Relaxed point defects in B4C (Cm)

Each is one defect in a periodic cell, named by the atoms that it adds and removes. Nearby atoms may have rearranged, and its site needn't be the most stable one. Unless it was free, the lattice is the bulk crystal's, which may come from another functional.

One interstitial Zn atom (B96C24Zn, charge -4), loosely relaxed in r2SCAN:
121
Lattice="-4.8624 0 8.8413 -8.7532 -5.5942 -0.0008 8.7532 -5.5942 0.0008" pbc="T T T"
C -7.024 -5.608 0.004
B -0.005 -0.009 0.025
B 0.957 -7.063 0.433
B 0.885 -9.772 0.54
B -3.485 -6.948 0.515
B 5.263 -6.93 0.482
B -3.471 -4.193 0.504
B 0.901 -4.162 0.514
B 5.27 -4.226 0.49
B 0.871 -1.456 0.563
B 2.463 -6.498 1.229
B -1.979 -9.301 1.338
B -1.954 -7.514 1.326
B -0.468 -6.559 1.335
B 2.437 -4.686 1.289
B -1.985 -1.89 1.344
B -0.56 -10.286 1.443
B -4.942 -7.494 1.426
B 3.836 -7.46 1.366
B -6.385 -6.535 1.397
B -6.373 -4.719 1.364
B -0.488 -4.723 1.377
B -4.96 -3.679 1.396
B -1.972 -3.672 1.353
B 3.832 -3.699 1.398
B -0.575 -0.912 1.452
B 1.117 -7.119 2.138
B -3.436 -6.981 2.231
B 5.301 -6.944 2.245
B -3.482 -4.169 2.229
B 1.049 -4.204 2.25
B -7.813 -4.184 2.306
B 5.329 -4.206 2.25
B 0.878 -1.5 2.352
B 1.933 -5.635 2.7
B -2.531 -8.399 2.792
B 0.255 -5.785 2.805
B -6.922 -5.623 2.823
B -2.583 -2.719 2.828
B -4.348 -8.38 2.886
B -8.736 -5.601 2.926
C -3.436 -5.585 2.922
B -4.374 -2.773 2.877
C 1.041 -8.411 3.069
C 5.45 -5.571 3.091
Zn -1.54 -5.077 3.249
C 0.916 -2.915 3.175
B 4.119 -5.578 3.581
B -0.267 -7.917 3.714
B -4.522 -5.59 3.9
B -0.457 -3.378 3.884
C -1.661 -8.438 4.102
C -0.312 -6.453 4.146
C -5.989 -5.581 4.117
C 2.784 -5.591 4.077
C -1.745 -2.611 4.148
B -2.461 -11.144 4.448
C -5.101 -8.375 4.389
B 1.915 -8.376 4.399
C -9.467 -5.553 4.415
C -5.099 -2.776 4.394
B 1.889 -2.807 4.419
B -3.003 -5.616 4.549
B -1.703 -7.001 4.838
B -1.598 -9.728 4.938
B 2.815 -6.955 4.944
B -5.964 -6.944 4.95
B 2.789 -4.216 4.945
B -5.971 -4.218 4.955
B -1.636 -3.954 5.003
B -1.589 -1.343 4.957
B 0.04 -6.381 5.687
B -4.455 -9.287 5.769
B -4.444 -7.511 5.801
B -8.819 -6.457 5.77
B -8.827 -4.655 5.763
B -0.093 -4.474 5.795
B -4.458 -3.646 5.804
B -4.433 -1.87 5.781
B -3.024 -10.249 5.88
B -7.385 -7.456 5.859
B 1.389 -7.436 5.911
B -3.036 -6.549 5.921
B -3.057 -4.576 5.884
B -7.402 -3.66 5.858
B 1.362 -3.652 5.915
B -3.017 -0.858 5.891
B -1.465 -6.967 6.62
B -1.498 -9.729 6.694
B -10.248 -6.965 6.705
B -5.871 -6.96 6.694
B 2.902 -6.95 6.701
B -5.88 -4.191 6.695
B 2.882 -4.214 6.702
B -1.531 -4.104 6.722
B -0.609 -5.521 7.124
B -5.001 -8.405 7.218
B -9.374 -5.555 7.215
B -5.003 -2.773 7.228
B -6.77 -8.376 7.339
B -2.401 -5.56 7.29
B -6.778 -2.769 7.329
B -11.171 -5.568 7.352
C -1.314 -8.338 7.485
C -5.718 -5.578 7.513
C 3.036 -5.586 7.532
C -1.36 -2.719 7.555
B -2.67 -8.376 7.894
B 1.65 -5.603 7.87
B -7.056 -5.572 8
B -2.702 -2.817 7.984
C -3.994 -8.442 8.455
C -8.4 -5.572 8.493
C 0.336 -5.575 8.451
C -4.04 -2.796 8.504
B -9.222 -8.37 8.833
C -7.492 -8.391 8.808
B -0.474 -8.36 8.807
B -4.787 -5.606 8.787
C -3.057 -5.613 8.754
C -7.505 -2.749 8.792

One interstitial Zn atom (B96C24Zn, charge -3, atomic moments summing to 0.6 μB), loosely relaxed in r2SCAN:
121
Lattice="-4.8624 0 8.8413 -8.7532 -5.5942 -0.0008 8.7532 -5.5942 0.0008" pbc="T T T"
C -7.024 -5.609 0.007
B -0.004 -0.007 0.028
B 0.96 -7.061 0.432
B 0.883 -9.769 0.543
B -3.486 -6.952 0.513
B 5.261 -6.93 0.481
B -3.492 -4.202 0.5
B 0.908 -4.156 0.517
B 5.271 -4.229 0.489
B 0.869 -1.452 0.57
B 2.46 -6.493 1.241
B -1.978 -9.303 1.337
B -1.958 -7.514 1.326
B -0.468 -6.564 1.336
B 2.434 -4.686 1.295
B -1.987 -3.662 1.331
B -1.988 -1.878 1.341
B -0.559 -10.286 1.447
B -4.943 -7.496 1.423
B 3.833 -7.462 1.368
B -6.384 -6.532 1.399
B -6.377 -4.718 1.366
B -0.495 -4.718 1.361
B -4.97 -3.676 1.392
B 3.835 -3.702 1.4
B -0.571 -0.909 1.457
B 1.113 -7.122 2.139
B -3.438 -6.987 2.234
B 5.305 -6.942 2.242
B -3.494 -4.167 2.224
B -7.812 -4.186 2.31
B 1.029 -4.203 2.265
B 5.331 -4.21 2.251
B 0.884 -1.495 2.358
B 1.942 -5.629 2.706
B -2.528 -8.4 2.791
B 0.267 -5.796 2.814
B -6.915 -5.621 2.827
B -2.578 -2.728 2.806
B -4.346 -8.386 2.885
B -8.732 -5.602 2.928
C -3.436 -5.588 2.93
B -4.38 -2.768 2.875
C 1.045 -8.412 3.068
C 5.451 -5.577 3.089
Zn -1.519 -5.074 3.185
C 0.937 -2.904 3.187
B 4.126 -5.577 3.594
B -0.266 -7.936 3.708
B -4.514 -5.534 3.892
B -0.395 -3.319 3.951
C -1.66 -8.441 4.106
C -0.306 -6.463 4.137
C -5.973 -5.571 4.124
C 2.787 -5.59 4.082
C -1.744 -2.658 4.138
B -2.457 -11.158 4.443
C -5.088 -8.375 4.389
B 1.912 -8.374 4.402
C -9.467 -5.566 4.413
C -5.098 -2.773 4.399
B 1.918 -2.795 4.42
B -2.908 -5.548 4.539
B -1.698 -6.999 4.833
B -1.596 -9.739 4.938
B 2.814 -6.954 4.949
B 2.791 -4.217 4.946
B -5.948 -6.936 4.955
B -5.974 -4.21 4.963
B -1.698 -4.002 4.999
B -1.592 -1.368 4.954
B 0.037 -6.376 5.688
B -4.451 -9.288 5.765
B -4.441 -7.508 5.792
B -8.821 -6.465 5.77
B -8.829 -4.663 5.764
B -0.108 -4.484 5.756
B -4.475 -3.647 5.819
B -4.436 -1.873 5.787
B -3.023 -10.257 5.873
B -7.378 -7.449 5.862
B 1.384 -7.435 5.912
B -3.033 -6.527 5.904
B -3.097 -4.597 5.921
B -7.409 -3.661 5.862
B 1.361 -3.643 5.901
B -3.018 -0.869 5.886
B -1.469 -6.969 6.615
B -1.501 -9.735 6.693
B -10.253 -6.973 6.703
B -5.866 -6.959 6.697
B 2.897 -6.949 6.706
B -5.891 -4.189 6.704
B 2.881 -4.214 6.7
B -1.528 -4.101 6.715
B -0.617 -5.529 7.121
B -4.996 -8.401 7.216
B -9.379 -5.562 7.215
B -5.008 -2.77 7.238
B -6.771 -8.374 7.337
B -2.414 -5.549 7.291
B -6.781 -2.773 7.333
B -11.174 -5.573 7.352
C -1.314 -8.337 7.48
C -5.723 -5.579 7.513
C 3.034 -5.582 7.534
C -1.363 -2.727 7.553
B -2.67 -8.386 7.885
B 1.651 -5.61 7.873
B -7.066 -5.581 7.984
B -2.703 -2.796 7.995
C 0.333 -5.575 8.442
C -3.991 -8.441 8.454
C -8.405 -5.577 8.492
C -4.041 -2.791 8.511
B -9.223 -8.377 8.833
C -7.495 -8.392 8.806
B -0.476 -8.364 8.803
B -4.804 -5.61 8.792
C -3.074 -5.593 8.76
C -7.501 -2.76 8.801

One interstitial Zn atom (B96C24Zn, charge -1, atomic moments summing to 0.6 μB), loosely relaxed in r2SCAN:
121
Lattice="-4.8624 0 8.8413 -8.7532 -5.5942 -0.0008 8.7532 -5.5942 0.0008" pbc="T T T"
B 0.013 -5.612 0.014
B 4.372 -2.8 0.014
B 5.304 -6.947 0.433
B 0.881 -9.749 0.529
B -3.51 -6.953 0.536
B 0.896 -7.036 0.54
B -3.507 -4.239 0.491
B 0.882 -4.16 0.52
B 5.247 -4.235 0.538
B 0.895 -1.429 0.52
B 3.851 -7.436 1.293
B -6.359 -6.492 1.349
B 2.407 -6.478 1.346
B -6.365 -4.691 1.344
B -1.977 -3.718 1.294
B -1.945 -1.893 1.252
B -0.57 -10.276 1.426
B -2.011 -9.304 1.364
B -4.946 -7.484 1.442
B -1.996 -7.495 1.36
B -0.556 -6.516 1.446
B -0.559 -4.699 1.422
B 2.39 -4.689 1.352
B -4.943 -3.682 1.379
B 3.805 -3.704 1.446
B -0.545 -0.903 1.403
B 5.42 -6.91 2.141
B -3.431 -4.21 2.234
B 0.948 -9.763 2.277
B -3.443 -6.966 2.293
B 0.971 -7.024 2.287
B 5.289 -4.25 2.307
B 0.947 -4.174 2.27
B 0.951 -1.42 2.262
B -2.494 -2.761 2.656
B -4.364 -2.655 2.697
B -2.555 -8.403 2.798
B -6.941 -5.602 2.796
B 1.833 -5.573 2.819
B -4.356 -8.401 2.92
B -8.737 -5.596 2.889
B 0.036 -5.608 2.897
C 1.108 -8.399 3.107
C -3.352 -5.573 3.127
C 5.348 -5.635 3.08
C 1.091 -2.792 3.096
B -0.248 -2.814 3.546
B -0.212 -8.417 3.649
B 3.977 -6.081 3.66
B -4.703 -5.532 3.672
C -5.017 -1.993 3.999
C -1.589 -8.411 4.079
C -6.049 -5.652 4.105
C 2.686 -5.47 4.147
C -1.577 -2.786 4.068
B -6.819 -8.376 4.443
C -5.078 -8.387 4.413
C -9.47 -5.602 4.377
B -2.419 -5.636 4.427
C -0.687 -5.617 4.389
B 6.255 -5.614 4.389
B -6.628 -2.807 4.354
Zn -3.494 -3.229 4.49
B -1.577 -9.78 4.925
B -1.552 -7.065 4.945
B 2.811 -4.181 4.945
B -1.539 -1.406 4.941
B -5.948 -6.974 4.963
B 2.651 -6.813 4.977
B -5.935 -4.299 5.001
B -1.5 -4.214 4.96
B -8.811 -4.705 5.749
B -3.018 -10.287 5.84
B -4.432 -9.291 5.769
B -4.432 -7.498 5.779
B 1.362 -7.542 5.829
B -8.801 -6.498 5.777
B -0.033 -6.532 5.757
B -0.02 -4.717 5.769
B -4.443 -1.888 5.752
B -7.385 -7.487 5.878
B -2.986 -6.539 5.87
B -7.381 -3.752 5.856
B 1.38 -3.695 5.873
B -3.009 -0.907 5.882
B -2.986 -4.774 5.967
B -4.489 -3.91 5.981
B -1.495 -9.784 6.668
B -5.871 -6.987 6.714
B -1.464 -7.044 6.688
B 2.9 -6.984 6.682
B -5.933 -4.294 6.746
B -1.454 -4.2 6.711
B 2.896 -4.219 6.699
B -1.487 -1.431 6.695
B -4.987 -8.397 7.224
B -9.375 -5.601 7.206
B -0.58 -5.616 7.205
B -5.016 -2.836 7.232
B -6.788 -8.401 7.346
B -11.156 -5.595 7.322
B -6.784 -2.845 7.314
B -2.358 -5.641 7.361
C -1.35 -8.419 7.486
C 3.054 -5.604 7.515
C -1.361 -2.815 7.522
C -5.751 -5.663 7.58
B -2.687 -8.401 7.985
B -7.096 -5.585 7.999
B 1.711 -5.575 7.958
B -2.713 -2.802 7.988
C -4.02 -8.389 8.506
C -8.439 -5.602 8.497
C 0.376 -5.569 8.466
C -4.045 -2.787 8.509
C -7.512 -8.39 8.832
B -0.46 -8.394 8.778
B -13.595 -5.59 8.831
C -11.869 -5.592 8.816
C -3.12 -5.592 8.825
C -7.489 -2.816 8.762

One interstitial Zn atom (B96C24Zn, charge +1, atomic moments summing to 0.6 μB), loosely relaxed in r2SCAN:
121
Lattice="-4.8624 0 8.8413 -8.7532 -5.5942 -0.0008 8.7532 -5.5942 0.0008" pbc="T T T"
B 0.871 -9.738 0.511
B 0.873 -7.044 0.512
B 5.244 -6.955 0.525
B -3.446 -6.941 0.501
B -3.508 -4.232 0.521
B 0.788 -4.189 0.49
B 5.307 -4.246 0.502
B 0.799 -1.403 0.487
B -1.958 -9.282 1.347
B -1.955 -7.504 1.346
B -6.353 -6.376 1.315
B 2.398 -4.812 1.309
B -2.009 -3.701 1.345
B -2.007 -1.898 1.344
B -0.567 -10.254 1.428
B 3.808 -7.49 1.432
B -4.814 -7.405 1.418
B -0.566 -6.529 1.434
B 2.373 -6.548 1.357
B -0.61 -4.717 1.428
B -6.381 -4.641 1.352
B 3.938 -3.78 1.42
B -4.946 -3.694 1.432
B -0.605 -0.879 1.427
Zn 2.219 -2.798 1.503
B -3.371 -9.827 2.28
B 0.932 -9.744 2.271
B -3.37 -6.955 2.28
B 0.934 -7.037 2.272
B 5.315 -6.968 2.277
B -7.885 -6.943 2.296
B -3.439 -4.22 2.273
B 0.863 -4.241 2.296
B -2.516 -8.39 2.794
B -6.943 -5.56 2.795
B 1.813 -5.625 2.793
B -2.569 -2.797 2.791
B -4.301 -8.391 2.912
B -8.755 -5.558 2.913
B 0 -5.628 2.915
B -4.36 -2.798 2.906
C 1.07 -8.39 3.097
C -3.295 -5.591 3.105
C 5.461 -5.597 3.106
C 1.04 -2.795 3.136
B -0.267 -8.393 3.589
B -4.638 -5.578 3.587
B 4.117 -5.611 3.588
B -0.31 -2.797 3.592
C -1.603 -8.39 4.098
C -5.987 -5.588 4.071
C 2.767 -5.596 4.07
C -1.637 -2.796 4.089
B -6.81 -8.391 4.443
C -5.066 -8.39 4.384
B 1.939 -8.391 4.415
C -9.458 -5.581 4.4
B -2.432 -5.588 4.429
C -0.708 -5.601 4.402
C -5.083 -2.794 4.394
B -2.43 -0.005 4.428
B 2.809 -6.956 4.942
B -5.936 -6.949 4.935
B -5.941 -4.229 4.94
B 2.82 -4.238 4.936
B -1.566 -9.749 4.952
B -1.564 -7.03 4.951
B -1.566 -4.155 4.957
B -1.561 -1.438 4.955
B -4.422 -9.294 5.754
B -4.422 -7.49 5.75
B 1.358 -7.481 5.843
B -8.807 -6.495 5.763
B -0.058 -6.493 5.764
B -8.811 -4.695 5.761
B -0.054 -4.692 5.766
B -7.395 -3.704 5.843
B -4.436 -3.695 5.766
B -4.435 -1.898 5.765
B -3.005 -10.282 5.851
B -7.38 -7.479 5.852
B -3.004 -6.499 5.853
B -3.009 -4.678 5.86
B 1.375 -3.706 5.856
B -3.007 -0.913 5.86
B -1.491 -9.766 6.696
B -5.859 -6.968 6.678
B -1.489 -7.015 6.696
B 2.873 -6.966 6.685
B -5.878 -4.22 6.683
B -1.489 -4.157 6.704
B 2.896 -4.216 6.68
B -1.487 -1.434 6.7
B -4.981 -8.389 7.193
B -9.37 -5.596 7.21
B -0.617 -5.589 7.212
B -5.031 -2.795 7.197
B -6.762 -8.39 7.315
B -11.166 -5.596 7.316
B -2.412 -5.593 7.319
B -6.809 -2.797 7.311
C -1.352 -8.39 7.518
C -5.735 -5.602 7.502
C 3.017 -5.584 7.503
C -1.342 -2.791 7.531
B -2.699 -8.391 7.971
B -7.082 -5.572 7.955
B 1.671 -5.615 7.958
B -2.681 -2.809 8.1
C -4.038 -8.39 8.484
C -8.407 -5.581 8.492
C 0.346 -5.605 8.494
C -4.105 -2.798 8.476
B -4.893 -11.161 8.829
B -9.155 -8.391 8.801
C -7.458 -8.389 8.805
B -0.489 -8.391 8.838
C -11.9 -5.578 8.799
B -4.895 -5.623 8.831
C -3.149 -5.61 8.802
C -7.515 -2.794 8.813

One interstitial Zn atom (B252C63Zn, charge +2), relaxed in r2SCAN:
316
Lattice="1.4597 0 13.2627 -10.6987 -8.3913 -4.4219 10.6987 -8.3913 4.4219" pbc="T T T"
B -8.302 -9.159 -3.1
B -8.324 -7.424 -3.07
B -5.376 -7.011 -2.151
B -5.326 -9.751 -2.142
B -4.46 -11.189 -1.63
B -8.892 -8.349 -1.622
B -4.501 -5.593 -1.634
B -6.238 -11.188 -1.504
B -6.296 -5.587 -1.519
C -5.241 -8.389 -1.321
B -2.23 -5.603 -0.864
B -2.189 -11.189 -0.838
B -6.579 -8.361 -0.827
C -3.532 -11.189 -0.339
C -7.931 -8.385 -0.35
C -3.558 -5.594 -0.341
C -2.644 -13.983 -0.029
B -4.371 -8.39 0.001
C -2.643 -8.396 -0.029
C -2.649 -2.798 -0.031
B 0.864 -15.316 0.513
B 0.873 -12.619 0.52
B -3.5 -12.548 0.522
B -3.501 -9.829 0.523
B 0.875 -9.758 0.519
B -7.878 -9.744 0.52
B 0.862 -7.062 0.514
B -7.881 -7.021 0.523
B -3.505 -6.955 0.52
B -3.512 -4.234 0.52
B 0.825 -4.22 0.478
B 0.823 -1.375 0.48
B -2.005 -14.874 1.338
B -1.994 -13.08 1.341
B 2.384 -12.088 1.34
B -6.368 -10.285 1.337
B 2.385 -10.29 1.34
B -1.994 -9.297 1.342
B -2.003 -7.504 1.337
B -6.369 -6.495 1.339
B 2.397 -4.829 1.321
B -2.006 -3.698 1.337
B -2.005 -1.897 1.337
B -0.586 -15.843 1.426
B -0.571 -12.096 1.428
B -0.571 -10.281 1.428
B -4.946 -9.301 1.428
B -4.948 -7.483 1.429
B 2.374 -6.563 1.353
B -0.586 -6.533 1.426
B -0.602 -4.712 1.423
B -0.603 -0.882 1.423
Zn 2.178 -2.797 1.482
B 0.931 -15.325 2.275
B -3.431 -12.56 2.271
B 0.944 -12.604 2.269
B 5.326 -12.559 2.27
B -7.805 -9.763 2.268
B -3.433 -9.816 2.272
B 0.946 -9.773 2.268
B 5.325 -9.817 2.271
B 0.929 -7.051 2.276
B -7.808 -7.016 2.27
B -3.432 -6.97 2.269
B 5.324 -6.973 2.269
B 0.87 -4.254 2.3
B -3.437 -4.222 2.27
B 5.371 -4.234 2.281
B 0.869 -1.34 2.302
B -2.559 -13.983 2.788
B 1.823 -11.189 2.787
B -2.559 -8.394 2.788
B 6.197 -8.394 2.787
B 1.807 -5.636 2.8
B -2.567 -2.797 2.783
B 0.023 -11.188 2.897
B -4.354 -8.392 2.899
B 4.402 -8.397 2.902
B -0.009 -5.64 2.911
C 1.066 -13.97 3.104
C -3.302 -11.188 3.097
C 5.452 -11.188 3.097
C -7.678 -8.393 3.094
C 1.066 -8.407 3.103
C -3.304 -5.596 3.095
C 5.457 -5.597 3.101
C 1.042 -2.797 3.134
B -0.274 -13.958 3.589
B -4.644 -11.188 3.572
B 4.108 -11.189 3.572
B -9.022 -8.382 3.568
B -0.274 -8.419 3.589
B 8.469 -8.382 3.558
B -4.648 -5.593 3.57
B 4.119 -5.623 3.594
B -0.312 -2.797 3.588
C -1.615 -13.984 4.08
C -5.986 -11.188 4.076
C 2.77 -11.189 4.078
C -1.615 -8.393 4.08
C 7.14 -8.392 4.081
C -5.985 -5.596 4.079
C 2.768 -5.601 4.073
C -1.635 -2.797 4.086
B 1.946 -13.978 4.419
C 3.679 -13.982 4.392
B -2.431 -11.188 4.415
C -0.697 -11.189 4.389
B 6.317 -11.188 4.417
B -6.809 -8.392 4.414
C -5.077 -8.392 4.391
B 1.946 -8.398 4.419
C 3.679 -8.397 4.392
B -2.441 -5.598 4.419
C -0.71 -5.608 4.398
B 6.328 -5.594 4.423
B 1.948 -2.796 4.445
C 3.687 -2.798 4.391
B -1.559 -12.622 4.94
B 2.821 -12.546 4.943
B -5.932 -9.826 4.934
B -1.557 -9.755 4.939
B 2.819 -9.831 4.944
B 7.189 -9.751 4.941
B -5.937 -6.955 4.94
B -1.566 -7.037 4.945
B 2.82 -6.965 4.944
B 7.192 -7.031 4.943
B -1.566 -4.165 4.946
B 2.818 -4.241 4.942
B -0.049 -15.878 5.761
B 4.329 -13.085 5.76
B -2.999 -12.096 5.849
B -0.044 -12.089 5.756
B -2.999 -10.28 5.849
B -0.044 -10.289 5.756
B -4.421 -9.292 5.755
B 4.328 -9.292 5.761
B -4.427 -7.492 5.761
B 4.33 -7.491 5.76
B -0.049 -6.5 5.761
B -0.052 -4.697 5.76
B 4.33 -3.701 5.759
B -0.052 -0.898 5.76
B 1.373 -14.891 5.85
B 1.377 -13.073 5.851
B 5.747 -12.097 5.85
B 5.748 -10.279 5.851
B -7.38 -9.307 5.851
B 1.377 -9.303 5.851
B -7.381 -7.483 5.851
B 1.374 -7.485 5.851
B -3.006 -6.507 5.852
B 5.749 -6.501 5.851
B -3.007 -4.688 5.854
B 5.753 -4.683 5.851
B 1.372 -3.709 5.853
B 1.372 -1.884 5.853
B -1.478 -12.611 6.686
B 2.895 -12.562 6.691
B -5.859 -9.81 6.685
B -1.477 -9.766 6.685
B 2.894 -9.814 6.692
B 7.263 -9.764 6.691
B -5.86 -6.965 6.688
B -1.485 -7.018 6.691
B 2.892 -6.97 6.69
B 7.265 -7.015 6.692
B -1.486 -4.174 6.692
B 2.892 -4.222 6.69
B 3.768 -13.986 7.208
B -0.599 -11.189 7.203
B -4.986 -8.391 7.208
B 3.768 -8.391 7.208
B -0.61 -5.596 7.207
B 3.767 -2.798 7.205
B 1.972 -13.983 7.321
B -2.387 -11.188 7.309
B 6.339 -11.188 7.321
B -6.783 -8.381 7.315
B 1.972 -8.392 7.321
B 10.69 -8.344 7.333
B -2.408 -5.596 7.323
B 6.345 -5.592 7.321
B 1.97 -2.796 7.321
C -1.341 -13.982 7.512
C -5.696 -11.188 7.521
C 3.027 -11.188 7.515
C -1.341 -8.395 7.512
C 7.394 -8.39 7.517
C -5.729 -5.594 7.514
C 3.02 -5.593 7.516
C -1.353 -2.797 7.513
B 1.685 -11.189 7.991
B -2.685 -8.369 7.97
B 6.051 -8.392 7.992
B 1.676 -5.604 7.99
C 0.345 -11.189 8.495
C -4.023 -8.382 8.489
C 4.714 -8.39 8.5
C 0.338 -5.595 8.496
B -0.478 -13.985 8.834
C 1.253 -13.987 8.811
B -4.795 -11.188 8.812
C -3.088 -11.189 8.805
B 3.892 -11.188 8.838
C 5.623 -11.189 8.813
C -7.519 -8.361 8.801
B -0.478 -8.391 8.834
C 1.253 -8.392 8.811
B 8.257 -8.387 8.841
C 9.988 -8.379 8.819
B -4.86 -5.587 8.835
C -3.128 -5.593 8.814
B 3.889 -5.592 8.836
C 5.622 -5.596 8.812
B -0.486 -2.796 8.834
C 1.249 -2.798 8.812
B -3.929 -12.64 9.34
B -3.927 -9.736 9.339
B 0.389 -15.421 9.359
B 4.763 -12.625 9.363
B 0.397 -12.549 9.356
B 0.396 -9.828 9.356
B 4.765 -9.753 9.362
B 9.131 -9.821 9.369
B -3.987 -7.024 9.362
B 0.391 -6.956 9.358
B 4.759 -7.031 9.362
B 9.134 -6.949 9.366
B -3.985 -4.154 9.361
B 0.384 -4.237 9.358
B 4.768 -4.159 9.355
B 0.385 -1.358 9.357
B 1.899 -14.886 10.179
B 1.903 -13.085 10.177
B -2.443 -12.09 10.18
B 6.273 -12.089 10.182
B -2.443 -10.287 10.179
B 6.274 -10.288 10.181
B 1.903 -9.293 10.177
B 1.899 -7.492 10.179
B -2.477 -6.495 10.182
B 6.271 -6.494 10.183
B -2.479 -4.694 10.181
B 6.278 -4.694 10.177
B 1.889 -3.699 10.18
B 1.89 -1.896 10.18
B -1.055 -14.892 10.267
B -1.038 -13.078 10.267
B 3.322 -12.097 10.271
B 3.322 -10.279 10.272
B -5.313 -10.212 10.256
B -1.039 -9.298 10.266
B 7.691 -9.296 10.276
B -1.054 -7.485 10.267
B 7.694 -7.478 10.275
B -5.427 -6.482 10.271
B 3.317 -6.501 10.273
B 3.32 -4.678 10.274
B -1.06 -3.707 10.267
B -1.059 -1.886 10.267
B 0.458 -15.401 11.105
B 0.469 -12.561 11.106
B 4.838 -12.609 11.111
B 0.468 -9.816 11.107
B 4.84 -9.768 11.11
B 9.211 -9.812 11.114
B 0.46 -6.976 11.104
B 4.837 -7.02 11.111
B 9.216 -6.967 11.112
B 0.453 -4.224 11.109
B 4.841 -4.175 11.106
B 0.454 -1.37 11.108
B 1.338 -13.981 11.622
B 5.714 -11.189 11.628
B 1.338 -8.396 11.622
B 10.088 -8.39 11.629
B 5.713 -5.595 11.63
B 1.309 -2.798 11.617
B -0.458 -13.981 11.741
B 3.917 -11.188 11.743
B -0.458 -8.394 11.741
B 8.291 -8.388 11.745
B 3.916 -5.603 11.737
B -0.475 -2.796 11.739
C 0.603 -11.189 11.93
C 4.97 -8.391 11.936
C 0.578 -5.602 11.929
B 3.611 -2.798 12.219
B 3.624 -13.961 12.4
B 8 -11.188 12.408
B 3.624 -8.416 12.4
B 8.014 -5.617 12.392
C 2.286 -13.974 12.912
C 6.664 -11.189 12.918
C 2.286 -8.403 12.912
C 11.037 -8.391 12.918
C 6.676 -5.604 12.91
C 2.307 -2.797 12.891
B 1.427 -16.741 13.248
C 3.195 -11.189 13.235
C 7.571 -8.394 13.236
B 1.426 -5.636 13.248
C 3.179 -5.627 13.223
B 1.462 -11.188 13.257
B 5.839 -8.398 13.256
B 6.712 -9.832 13.783
B 6.713 -6.961 13.783
B 8.219 -9.293 14.603
B 8.222 -7.491 14.603
B 5.27 -13.067 14.692
B 5.269 -9.309 14.691
B 5.272 -7.503 14.693
B 5.385 -3.774 14.677
C 11.276 -8.384 16.351
